Relaxed structures from a DFT study of interstitial H at the intrinsic stacking fault on (111) in ZnTe (F-43m)

They can include metastable forms and reference structures, such as a clean host or a free molecule. Learned potentials proposed many of the starting structures, and made any amorphous part.

A guest at one site (HTe96Zn96, charge +1), relaxed in r2SCAN:
193
Lattice="12.9704 -7.4884 0 0 14.9769 0 0 0 28.2747" pbc="T T T"
Te 10.806 -3.748 2.626
Te 4.321 -0.001 2.628
Te 8.645 -0.003 2.629
Te 12.967 -0.006 2.623
Te 2.159 3.742 2.628
Te 6.482 3.742 2.629
Te 10.805 3.741 2.623
Te 4.32 7.488 2.629
Te 8.642 7.486 2.623
Te 12.967 7.487 2.627
Te 2.158 11.233 2.626
Te 6.478 11.233 2.623
Zn 12.969 -4.994 3.5
Zn 10.806 -1.252 3.501
Zn 6.482 -1.25 3.502
Zn 4.319 2.494 3.504
Zn 8.644 2.494 3.5
Zn 12.966 2.49 3.491
Zn 2.159 6.238 3.502
Zn 6.482 6.239 3.5
Zn 10.804 6.238 3.494
Zn 4.319 9.984 3.501
Zn 8.64 9.984 3.491
Zn 2.159 13.728 3.5
Te 12.964 2.482 6.141
Te 10.8 6.235 6.146
Te 8.631 9.986 6.141
Te 12.964 -4.994 6.155
Te 6.48 -1.25 6.155
Te 10.804 -1.255 6.154
Te 4.316 2.492 6.159
Te 8.643 2.493 6.153
Te 2.158 6.237 6.155
Te 6.48 6.238 6.153
Te 4.315 9.984 6.154
Te 2.157 13.725 6.155
Zn 8.641 -2.5 7.026
Zn 12.967 -2.498 7.027
Zn 2.153 1.243 7.023
Zn 6.482 1.246 7.024
Zn 10.802 1.241 7.024
Zn 4.32 4.991 7.024
Zn 8.64 4.988 7.024
Zn 12.962 4.976 6.996
Zn 2.156 8.733 7.026
Zn 6.476 8.734 7.024
Zn 10.791 8.737 6.996
Zn 4.32 12.478 7.027
Te 8.639 -2.502 9.681
Te 12.967 -2.497 9.686
Te 2.154 1.243 9.696
Te 10.803 1.235 9.678
Te 6.487 1.25 9.68
Te 4.326 4.992 9.68
Te 8.64 4.988 9.681
Te 12.96 4.955 9.653
Te 2.153 8.732 9.681
Te 6.471 8.738 9.678
Te 10.771 8.746 9.653
Te 4.321 12.478 9.686
Zn 12.938 7.469 10.4
Zn 4.33 0 10.538
Zn 2.165 3.75 10.538
Zn 10.804 -3.74 10.559
Zn 8.643 -0.008 10.564
Zn 12.966 -0.001 10.572
Zn 6.482 3.742 10.572
Zn 10.791 3.725 10.555
Zn 4.315 7.489 10.564
Zn 8.622 7.483 10.555
Zn 2.163 11.226 10.559
Zn 6.482 11.229 10.572
Te 12.65 7.304 13.117
Te 6.482 -3.74 13.234
Te 10.808 -3.731 13.226
Te 4.387 -0.031 13.218
Te 8.662 -0.014 13.225
Te 6.48 3.741 13.234
Te 10.773 3.708 13.222
Te 2.166 3.815 13.218
Te 0.003 7.484 13.234
Te 4.319 7.508 13.225
Te 8.598 7.476 13.222
Te 2.173 11.226 13.226
H 1.062 0.61 13.654
Zn 8.638 -2.496 14.142
Zn 10.81 1.218 14.143
Zn 6.542 1.251 14.142
Zn 4.354 5.039 14.143
Zn 8.632 4.984 14.147
Zn 2.157 8.729 14.142
Zn 6.46 8.753 14.143
Zn 12.947 -2.48 14.175
Zn 12.954 4.823 14.178
Zn 10.654 8.808 14.179
Zn 4.325 12.452 14.175
Zn 2.707 1.563 14.348
Te 10.798 -6.228 16.797
Te 4.328 -2.495 16.808
Te 8.649 -2.493 16.789
Te 10.815 1.247 16.789
Te 6.501 1.252 16.79
Te 0.003 4.996 16.808
Te 4.335 5.004 16.79
Te 8.651 4.995 16.79
Te 2.166 8.737 16.789
Te 6.487 8.742 16.789
Te 0.006 12.466 16.797
Te 2.19 1.265 16.857
Zn 6.496 -3.745 17.692
Zn 10.806 -3.727 17.699
Zn 4.368 -0.009 17.717
Zn 8.659 -0.001 17.689
Zn 6.491 3.748 17.688
Zn 10.8 3.736 17.691
Zn 2.176 3.787 17.718
Zn 0.005 7.499 17.692
Zn 4.329 7.499 17.689
Zn 8.635 7.485 17.691
Zn 12.942 7.472 17.663
Zn 2.175 11.221 17.699
Te 6.49 -3.742 20.327
Te 10.81 -3.741 20.33
Te 0.01 0.006 20.302
Te 4.337 0.002 20.343
Te 8.654 0.002 20.325
Te 6.491 3.748 20.323
Te 10.813 3.746 20.324
Te 2.17 3.755 20.343
Te 0.005 7.492 20.327
Te 4.329 7.493 20.325
Te 8.651 7.491 20.324
Te 2.165 11.233 20.33
Zn 8.649 -4.991 21.214
Zn 2.167 -1.247 21.206
Zn 6.5 -1.25 21.22
Zn 10.814 -1.243 21.213
Zn 0.003 2.501 21.206
Zn 4.335 2.503 21.218
Zn 8.651 2.498 21.211
Zn 6.489 6.243 21.211
Zn 10.815 6.244 21.201
Zn 2.168 6.255 21.22
Zn 0.002 9.986 21.214
Zn 4.33 9.987 21.213
Te 2.162 -1.245 23.846
Te 0.003 2.495 23.846
Te 8.65 2.497 23.85
Te 6.488 6.242 23.85
Te 10.813 6.243 23.842
Te 8.649 -4.992 23.852
Te 6.49 -1.247 23.857
Te 10.811 -1.248 23.852
Te 4.328 2.499 23.856
Te 2.165 6.245 23.857
Te 0.001 9.986 23.852
Te 4.325 9.987 23.852
Zn 10.811 -6.24 24.731
Zn 4.324 -2.493 24.73
Zn 8.651 -2.497 24.736
Zn 2.164 1.25 24.732
Zn 6.49 1.25 24.736
Zn 10.81 1.249 24.733
Zn 0.003 4.991 24.73
Zn 4.327 4.995 24.736
Zn 8.651 4.995 24.727
Zn 2.163 8.741 24.736
Zn 6.486 8.738 24.733
Zn 0.001 12.483 24.731
Te 10.809 -6.242 27.374
Te 4.321 -2.494 27.374
Te 8.647 -2.497 27.379
Te 2.161 1.248 27.375
Te 6.486 1.248 27.379
Te 10.808 1.247 27.376
Te 0 4.989 27.374
Te 4.324 4.993 27.379
Te 8.647 4.992 27.372
Te 2.161 8.738 27.379
Te 6.484 8.737 27.376
Te -0.001 12.481 27.374
Zn 10.807 3.744 28.25
Zn 8.646 7.488 28.25
Zn 6.482 -3.743 28.25
Zn 10.809 -3.746 28.253
Zn 0 0 28.253
Zn 4.323 0.001 28.254
Zn 8.647 -0.001 28.256
Zn 2.162 3.744 28.254
Zn 6.486 3.745 28.255
Zn -0.001 7.485 28.25
Zn 4.322 7.489 28.256
Zn 2.16 11.234 28.253

A guest at one site (HTe96Zn96, charge +1), relaxed in r2SCAN:
193
Lattice="12.9704 -7.4884 0 0 14.9769 0 0 0 28.2747" pbc="T T T"
Te 12.966 -7.487 2.627
Te 6.476 -3.74 2.624
Te 10.804 -3.742 2.625
Te 4.319 0.002 2.626
Te 8.642 0.001 2.631
Te 12.967 -0.002 2.626
Te 2.159 3.747 2.626
Te 6.484 3.748 2.626
Te 10.804 3.745 2.626
Te 4.319 7.491 2.631
Te 8.642 7.49 2.625
Te 2.157 11.235 2.626
Zn 8.638 -4.988 3.49
Zn 12.967 -4.989 3.496
Zn 2.158 -1.246 3.5
Zn 6.479 -1.245 3.503
Zn 10.804 -1.247 3.502
Zn 4.322 2.5 3.495
Zn 8.643 2.498 3.503
Zn 12.966 2.495 3.495
Zn 2.158 6.242 3.503
Zn 6.481 6.243 3.502
Zn 10.804 6.241 3.497
Zn 4.317 9.988 3.503
Te 8.63 -4.983 6.142
Te 4.325 2.503 6.146
Te 12.964 2.49 6.146
Te 12.966 -4.987 6.15
Te 2.156 -1.246 6.154
Te 6.474 -1.243 6.156
Te 10.802 -1.246 6.155
Te 8.642 2.498 6.157
Te 2.157 6.243 6.157
Te 6.479 6.244 6.155
Te 10.802 6.24 6.15
Te 4.313 9.991 6.156
Zn 10.793 -6.232 6.985
Zn 4.315 -2.492 7.036
Zn 8.637 -2.489 7.022
Zn 12.964 -2.491 7.024
Zn 10.803 1.25 7.028
Zn 2.166 1.256 7.005
Zn 6.48 1.252 7.03
Zn 4.319 4.996 7.028
Zn 8.639 4.994 7.025
Zn 12.965 4.983 7.006
Zn 2.156 8.739 7.03
Zn 6.474 8.741 7.022
Te 10.755 -6.21 9.65
Te 4.31 -2.489 9.695
Te 8.624 -2.482 9.678
Te 12.965 -2.488 9.683
Te 10.804 1.249 9.683
Te 2.169 1.266 9.665
Te 6.477 1.255 9.685
Te 4.32 4.995 9.683
Te 8.636 4.992 9.683
Te 12.959 4.976 9.666
Te 2.151 8.739 9.685
Te 6.462 8.749 9.678
Zn 12.923 -7.461 10.344
Zn 10.79 -3.718 10.525
Zn 8.615 7.491 10.525
Zn 6.473 -3.737 10.575
Zn 4.326 0.006 10.579
Zn 8.64 0.011 10.567
Zn 12.964 0.006 10.575
Zn 6.476 3.746 10.575
Zn 10.794 3.741 10.562
Zn 2.156 3.758 10.562
Zn 4.31 7.489 10.567
Zn 2.158 11.227 10.579
H 1.573 -0.908 12.424
Te 0.261 -0.152 13.108
Te 6.491 -3.748 13.235
Te 10.829 -3.695 13.205
Te 4.384 0.005 13.248
Te 8.668 0.002 13.227
Te 6.498 3.741 13.236
Te 10.796 3.72 13.228
Te 2.176 3.767 13.228
Te 8.614 7.445 13.205
Te 0.009 7.479 13.236
Te 4.332 7.467 13.227
Te 2.188 11.177 13.248
Zn 4.33 -2.501 14.148
Zn 8.631 -2.471 14.137
Zn 10.824 1.228 14.146
Zn 6.536 1.255 14.149
Zn 4.348 4.988 14.146
Zn 2.181 8.689 14.149
Zn 6.455 8.736 14.137
Zn 2.307 1.335 14.196
Zn 12.967 4.821 14.196
Zn 0.037 5.007 14.174
Zn 8.652 4.953 14.175
Zn 10.284 -5.938 14.329
Te 10.814 -6.244 16.829
Te 4.33 -2.5 16.793
Te 8.652 -2.498 16.785
Te 6.502 1.246 16.794
Te 10.818 1.24 16.792
Te 2.188 1.257 16.812
Te 0.009 4.989 16.808
Te 4.335 4.987 16.792
Te 8.654 4.986 16.808
Te 2.172 8.723 16.794
Te 6.489 8.733 16.785
Te 0.005 12.453 16.812
Zn 6.492 -3.748 17.685
Zn 10.811 -3.72 17.706
Zn 0.053 -0.031 17.673
Zn 4.352 -0.01 17.694
Zn 8.658 -0.002 17.691
Zn 6.487 3.736 17.695
Zn 10.803 3.724 17.705
Zn 2.176 3.759 17.705
Zn 0.008 7.491 17.695
Zn 4.331 7.48 17.691
Zn 8.627 7.474 17.707
Zn 2.185 11.212 17.694
Te 12.968 -7.488 20.308
Te 6.488 -3.746 20.321
Te 10.809 -3.743 20.335
Te 4.329 -0.002 20.327
Te 8.65 -0.004 20.326
Te 2.169 3.745 20.335
Te 6.489 3.741 20.33
Te 10.811 3.737 20.335
Te 0.004 7.486 20.33
Te 4.328 7.487 20.326
Te 8.646 7.487 20.335
Te 2.166 11.228 20.327
Zn 8.644 -4.991 21.216
Zn 6.49 -1.252 21.212
Zn 2.164 -1.25 21.203
Zn 10.811 -1.244 21.217
Zn 0.004 2.497 21.208
Zn 4.33 2.493 21.216
Zn 8.647 2.49 21.216
Zn 2.167 6.243 21.216
Zn 6.483 6.235 21.217
Zn 10.81 6.235 21.208
Zn 0.006 9.98 21.216
Zn 4.329 9.982 21.212
Te 2.16 -1.247 23.844
Te 0 2.493 23.847
Te 10.811 6.241 23.847
Te 8.646 -4.992 23.854
Te 6.486 -1.249 23.851
Te 10.809 -1.249 23.855
Te 4.325 2.495 23.855
Te 8.648 2.494 23.855
Te 2.164 6.24 23.855
Te 6.486 6.239 23.855
Te 0.001 9.983 23.855
Te 4.324 9.984 23.851
Zn 10.809 -6.241 24.732
Zn 4.322 -2.496 24.728
Zn 8.646 -2.496 24.735
Zn 2.162 1.247 24.732
Zn 6.486 1.246 24.736
Zn 10.81 1.247 24.736
Zn 0.001 4.99 24.731
Zn 4.324 4.991 24.736
Zn 8.649 4.992 24.731
Zn 2.163 8.736 24.735
Zn 6.484 8.736 24.735
Zn 0.001 12.48 24.732
Te 10.807 -6.24 27.375
Te 4.319 -2.494 27.372
Te 8.644 -2.495 27.378
Te 12.969 -2.497 27.374
Te 2.159 1.248 27.375
Te 6.484 1.248 27.378
Te 10.807 1.248 27.379
Te 4.322 4.993 27.379
Te 8.647 4.993 27.374
Te 12.968 4.993 27.375
Te 2.16 8.737 27.378
Te 6.483 8.737 27.378
Zn 12.968 -7.488 28.253
Zn 6.48 -3.742 28.251
Zn 10.807 -3.743 28.252
Zn 4.321 0 28.253
Zn 8.645 0 28.257
Zn 12.969 -0.002 28.253
Zn 2.16 3.745 28.253
Zn 6.486 3.745 28.253
Zn 10.807 3.745 28.253
Zn 4.322 7.489 28.257
Zn 8.645 7.489 28.252
Zn 2.16 11.234 28.253

A guest at one site (HTe96Zn96, charge +1), relaxed in r2SCAN:
193
Lattice="12.9704 -7.4884 0 0 14.9769 0 0 0 28.2747" pbc="T T T"
Te 10.801 -3.742 2.616
Te 4.325 -0.004 2.618
Te 8.645 -0.002 2.624
Te 12.969 -0.003 2.624
Te 2.161 3.745 2.618
Te 6.496 3.748 2.61
Te 10.807 3.738 2.624
Te 4.322 7.485 2.624
Te 8.643 7.487 2.624
Te 12.968 7.485 2.621
Te 2.161 11.222 2.616
Te 6.483 11.23 2.624
Zn 12.963 -4.99 3.471
Zn 6.486 -1.252 3.497
Zn 10.807 -1.249 3.496
Zn 4.335 2.501 3.458
Zn 8.645 2.492 3.5
Zn 2.16 6.24 3.497
Zn 6.483 6.238 3.5
Zn 10.803 6.236 3.483
Zn -0.001 9.981 3.495
Zn 4.323 9.98 3.496
Zn 8.645 9.983 3.495
Zn 2.162 13.718 3.471
Te 12.941 -4.976 6.133
Te 4.332 2.499 6.113
Te 10.79 6.228 6.143
Te 2.162 13.692 6.133
Te 6.489 -1.254 6.154
Te 10.803 -1.249 6.151
Te 8.638 2.49 6.156
Te 12.967 2.488 6.152
Te 2.16 6.244 6.154
Te 6.477 6.232 6.156
Te 4.322 9.978 6.151
Te 8.64 9.983 6.152
Zn 2.132 1.229 6.842
Zn 8.651 -2.5 7.039
Zn 6.481 1.235 7.036
Zn 10.801 1.246 7.031
Zn -0.001 5.011 7.026
Zn 4.312 4.993 7.036
Zn 8.63 4.981 7.039
Zn 12.948 4.989 6.991
Zn 2.162 8.739 7.039
Zn 6.481 8.728 7.031
Zn 10.797 8.716 6.991
Zn 4.341 12.468 7.026
H 3.704 2.136 9.042
Te 2.353 1.357 9.614
Te 10.774 -6.206 9.663
Te 8.654 -2.497 9.691
Te 12.948 -2.474 9.683
Te 6.528 1.238 9.698
Te 10.822 1.243 9.682
Te 4.338 5.032 9.698
Te 8.646 4.99 9.69
Te 2.166 8.74 9.691
Te 6.489 8.747 9.682
Te 0.015 12.431 9.663
Te 4.333 12.447 9.683
Zn 6.506 -3.75 10.597
Zn 10.806 -3.713 10.625
Zn 8.685 -0.009 10.596
Zn 6.485 3.742 10.598
Zn 10.789 3.716 10.588
Zn 0.008 7.506 10.597
Zn 4.337 7.523 10.596
Zn 8.614 7.482 10.588
Zn 2.19 11.212 10.625
Zn 4.462 -0.106 10.658
Zn 2.141 3.914 10.658
Zn 12.455 7.189 10.792
Te 6.493 -3.744 13.245
Te 8.659 -0.001 13.244
Te 6.489 3.745 13.245
Te 10.811 3.743 13.238
Te 0.006 7.492 13.245
Te 4.33 7.496 13.244
Te 8.648 7.488 13.239
Te 10.812 -3.742 13.26
Te 0.001 -0.002 13.293
Te 4.347 -0.014 13.272
Te 2.164 3.769 13.272
Te 2.167 11.231 13.26
Zn 10.815 1.247 14.147
Zn 2.21 1.274 14.135
Zn 8.651 4.993 14.144
Zn 6.489 8.74 14.147
Zn 8.645 -2.491 14.152
Zn 12.959 -2.479 14.166
Zn 6.513 1.256 14.154
Zn 4.346 5.009 14.154
Zn 2.167 8.73 14.152
Zn 10.783 8.748 14.168
Zn -0.001 12.45 14.168
Zn 4.335 12.459 14.166
Te 10.805 -6.239 16.804
Te 8.647 -2.496 16.795
Te 12.969 -2.494 16.804
Te 2.16 1.245 16.778
Te 6.49 1.249 16.795
Te 10.811 1.248 16.791
Te 4.328 4.993 16.795
Te 8.65 4.992 16.789
Te 2.164 8.733 16.796
Te 6.487 8.735 16.791
Te 0.001 12.474 16.804
Te 4.326 12.475 16.804
Zn 6.491 -3.749 17.688
Zn 10.806 -3.74 17.69
Zn 4.326 -0.001 17.678
Zn 8.651 0 17.685
Zn 2.164 3.744 17.678
Zn 6.49 3.745 17.684
Zn 10.804 3.74 17.687
Zn 0 7.493 17.688
Zn 4.327 7.489 17.685
Zn 8.642 7.484 17.687
Zn 12.968 7.485 17.681
Zn 2.165 11.225 17.69
Te 10.808 -3.745 20.326
Te 0.003 0 20.318
Te 4.323 0 20.316
Te 8.648 -0.001 20.322
Te 2.163 3.741 20.316
Te 6.487 3.743 20.322
Te 10.809 3.742 20.323
Te 0 7.488 20.325
Te 4.325 7.487 20.322
Te 8.647 7.487 20.323
Te 2.163 11.23 20.326
Te 6.486 11.23 20.325
Zn 2.164 -1.249 21.202
Zn 6.485 -1.249 21.199
Zn 10.809 -1.248 21.205
Zn 0.002 2.496 21.202
Zn 4.325 2.495 21.201
Zn 8.647 2.495 21.205
Zn 2.163 6.238 21.199
Zn 6.486 6.239 21.205
Zn 10.811 6.24 21.2
Zn 0 9.983 21.206
Zn 4.325 9.982 21.205
Zn 8.647 9.982 21.206
Te 2.162 -1.249 23.845
Te 6.484 -1.249 23.843
Te 10.808 -1.249 23.848
Te 0.001 2.494 23.845
Te 4.324 2.494 23.844
Te 8.647 2.495 23.847
Te 2.162 6.237 23.843
Te 6.486 6.239 23.847
Te 10.811 6.24 23.843
Te 0 9.983 23.849
Te 4.324 9.982 23.848
Te 8.647 9.983 23.849
Zn 10.809 -6.242 24.723
Zn 8.645 -2.497 24.722
Zn 2.162 1.247 24.722
Zn 6.485 1.246 24.722
Zn 10.808 1.246 24.725
Zn 0 4.991 24.722
Zn 4.323 4.991 24.722
Zn 8.65 4.992 24.72
Zn 2.162 8.732 24.722
Zn 6.485 8.734 24.725
Zn 0.001 12.479 24.723
Zn 4.324 12.479 24.722
Te 8.643 -2.497 27.37
Te 12.969 -2.498 27.369
Te 2.162 1.246 27.37
Te 6.485 1.246 27.369
Te 10.808 1.245 27.373
Te 4.323 4.991 27.369
Te 8.651 4.993 27.367
Te 2.161 8.731 27.37
Te 6.484 8.734 27.373
Te 10.808 8.735 27.371
Te -0.001 12.478 27.371
Te 4.323 12.477 27.369
Zn 10.805 -3.745 28.239
Zn 4.324 -0.004 28.24
Zn 8.646 -0.001 28.247
Zn 2.16 3.744 28.24
Zn 6.489 3.745 28.234
Zn 10.809 3.741 28.245
Zn -0.001 7.486 28.246
Zn 4.323 7.485 28.247
Zn 8.646 7.487 28.245
Zn 2.161 11.227 28.239
Zn 6.484 11.231 28.246
Zn -0.001 14.975 28.241

A guest at one site (HTe96Zn96, charge +1), relaxed in r2SCAN:
193
Lattice="12.9704 -7.4884 0 0 14.9769 0 0 0 28.2747" pbc="T T T"
Zn 6.511 -3.759 0.001
Zn 10.783 -3.755 0.022
Zn 4.456 -0.097 0.038
Zn 8.652 -0.008 -0.001
Zn 12.948 0.05 -0.002
Zn 6.51 3.733 0.021
Zn 10.781 3.729 0.001
Zn 12.836 7.391 0.038
Zn 4.345 7.539 -0.001
Zn 8.64 7.48 -0.001
Zn 2.161 11.217 0.003
Zn 2.162 4.357 0.208
Te 6.484 -3.74 2.639
Te 10.793 -3.732 2.648
Te 8.645 0.006 2.638
Te 12.968 0.009 2.639
Te 10.809 3.749 2.639
Te 6.499 3.756 2.648
Te 4.325 7.497 2.64
Te 8.647 7.494 2.638
Te 2.161 11.232 2.639
Te 12.969 -7.487 2.651
Te 4.324 0.001 2.651
Te 2.161 3.759 2.71
Zn 12.927 -4.99 3.536
Zn 6.496 -1.249 3.539
Zn 10.805 -1.232 3.536
Zn 4.366 2.498 3.536
Zn 8.658 2.496 3.537
Zn 12.968 2.504 3.534
Zn 10.797 6.239 3.539
Zn 6.487 6.256 3.536
Zn 4.325 9.993 3.534
Zn 8.635 9.984 3.537
Zn 2.161 13.717 3.534
Zn 2.161 6.288 3.571
Te 8.645 -4.989 6.173
Te 2.161 -1.246 6.169
Te 6.485 -1.245 6.173
Te 10.807 -1.243 6.171
Te -0.001 2.499 6.17
Te 4.323 2.499 6.17
Te 8.647 2.499 6.172
Te 12.969 2.501 6.171
Te 6.486 6.246 6.171
Te 10.807 6.244 6.173
Te 2.161 6.254 6.194
Te 4.324 9.989 6.171
Zn 10.805 -6.238 7.058
Zn 4.324 -2.493 7.057
Zn 8.647 -2.493 7.058
Zn 12.965 -2.491 7.059
Zn 2.161 1.248 7.055
Zn 6.488 1.251 7.058
Zn 10.809 1.253 7.059
Zn 4.328 4.997 7.058
Zn 8.646 4.995 7.058
Zn 12.968 4.995 7.057
Zn 6.484 8.741 7.059
Zn 2.161 8.754 7.067
Te 10.808 -6.238 9.696
Te 4.322 -2.494 9.696
Te 8.646 -2.494 9.697
Te 12.969 -2.495 9.697
Te 2.161 1.25 9.693
Te 6.484 1.25 9.696
Te 10.808 1.25 9.697
Te 4.324 4.993 9.697
Te 8.646 4.994 9.697
Te 2.161 8.741 9.703
Te 6.484 8.739 9.697
Te 0 12.483 9.696
Zn 6.484 -3.742 10.583
Zn 10.807 -3.743 10.584
Zn -0.001 0.002 10.582
Zn 4.323 0.002 10.582
Zn 8.646 0.002 10.583
Zn 12.969 0.002 10.583
Zn 2.161 3.746 10.582
Zn 6.486 3.746 10.584
Zn 10.808 3.746 10.583
Zn 4.324 7.49 10.583
Zn 8.646 7.49 10.583
Zn 2.161 11.238 10.587
Te 6.484 -3.745 13.235
Te 10.807 -3.745 13.236
Te -0.001 0 13.235
Te 4.323 0 13.235
Te 8.646 -0.001 13.235
Te 12.969 -0.001 13.235
Te 2.161 3.743 13.235
Te 6.485 3.743 13.236
Te 10.808 3.744 13.236
Te 4.324 7.487 13.235
Te 8.646 7.488 13.235
Te 2.161 11.233 13.238
Zn 4.323 -2.496 14.123
Zn 8.646 -2.497 14.123
Zn 2.161 1.247 14.123
Zn 6.484 1.247 14.122
Zn 10.807 1.248 14.123
Zn -0.001 4.991 14.122
Zn 4.323 4.991 14.122
Zn 8.646 4.992 14.123
Zn 12.969 4.992 14.123
Zn 2.161 8.734 14.12
Zn 6.485 8.736 14.122
Zn 10.808 8.735 14.122
Te 8.646 -2.498 16.779
Te 2.161 1.245 16.779
Te 6.485 1.245 16.778
Te 10.807 1.246 16.778
Te -0.001 4.989 16.778
Te 4.323 4.989 16.778
Te 8.647 4.99 16.779
Te 12.969 4.99 16.779
Te 2.161 8.73 16.775
Te 6.485 8.734 16.778
Te 10.807 8.734 16.778
Te 4.324 12.478 16.779
Zn 2.161 11.226 17.647
Zn 10.807 -3.747 17.654
Zn 4.324 -0.003 17.655
Zn 8.647 -0.003 17.658
Zn 12.969 -0.003 17.654
Zn 2.161 3.741 17.654
Zn 6.485 3.741 17.654
Zn 10.808 3.741 17.658
Zn 4.324 7.485 17.654
Zn 8.646 7.486 17.658
Zn 12.969 7.486 17.655
Zn 6.485 11.23 17.658
Te 10.805 -3.748 20.306
Te 4.325 -0.005 20.307
Te 8.647 -0.004 20.309
Te 12.967 -0.005 20.305
Te 2.161 3.74 20.307
Te 6.488 3.741 20.306
Te 10.807 3.739 20.309
Te 4.326 7.483 20.305
Te 8.646 7.484 20.309
Te 12.967 7.483 20.307
Te 2.161 11.216 20.297
Te 6.485 11.228 20.309
Zn 2.161 13.711 21.147
Zn 12.966 -4.994 21.168
Zn 6.487 -1.254 21.18
Zn 10.808 -1.253 21.18
Zn 4.326 2.494 21.168
Zn 8.647 2.491 21.182
Zn 12.968 2.49 21.178
Zn 2.161 6.24 21.167
Zn 6.485 6.235 21.18
Zn 10.805 6.234 21.18
Zn 4.325 9.978 21.178
Zn 8.646 9.979 21.182
Te 12.956 -4.991 23.832
Te 6.491 -1.256 23.837
Te 10.807 -1.255 23.837
Te 4.337 2.497 23.832
Te 8.646 2.49 23.837
Te 12.967 2.485 23.834
Te 6.486 6.234 23.837
Te 10.802 6.232 23.837
Te 2.161 6.252 23.826
Te 4.326 9.974 23.834
Te 8.646 9.979 23.837
Te 2.161 13.681 23.807
Zn 2.161 1.224 24.546
Zn 8.65 -2.507 24.721
Zn 6.495 1.233 24.713
Zn 10.806 1.242 24.715
Zn 0.013 5.003 24.684
Zn 4.309 5.003 24.684
Zn 8.643 4.982 24.721
Zn 12.952 4.976 24.708
Zn 2.161 8.746 24.721
Zn 6.486 8.73 24.715
Zn 10.797 8.722 24.713
Zn 4.34 12.464 24.708
Te 2.161 0.88 27.243
Te 8.65 -2.496 27.372
Te 12.916 -2.457 27.355
Te 6.496 1.252 27.369
Te 10.79 1.252 27.367
Te 12.956 4.944 27.365
Te 4.377 5.032 27.355
Te 8.642 4.992 27.372
Te 2.161 8.732 27.372
Te 6.502 8.741 27.367
Te 10.797 8.74 27.369
Te 4.337 12.433 27.365
H 2.16 2.468 27.805
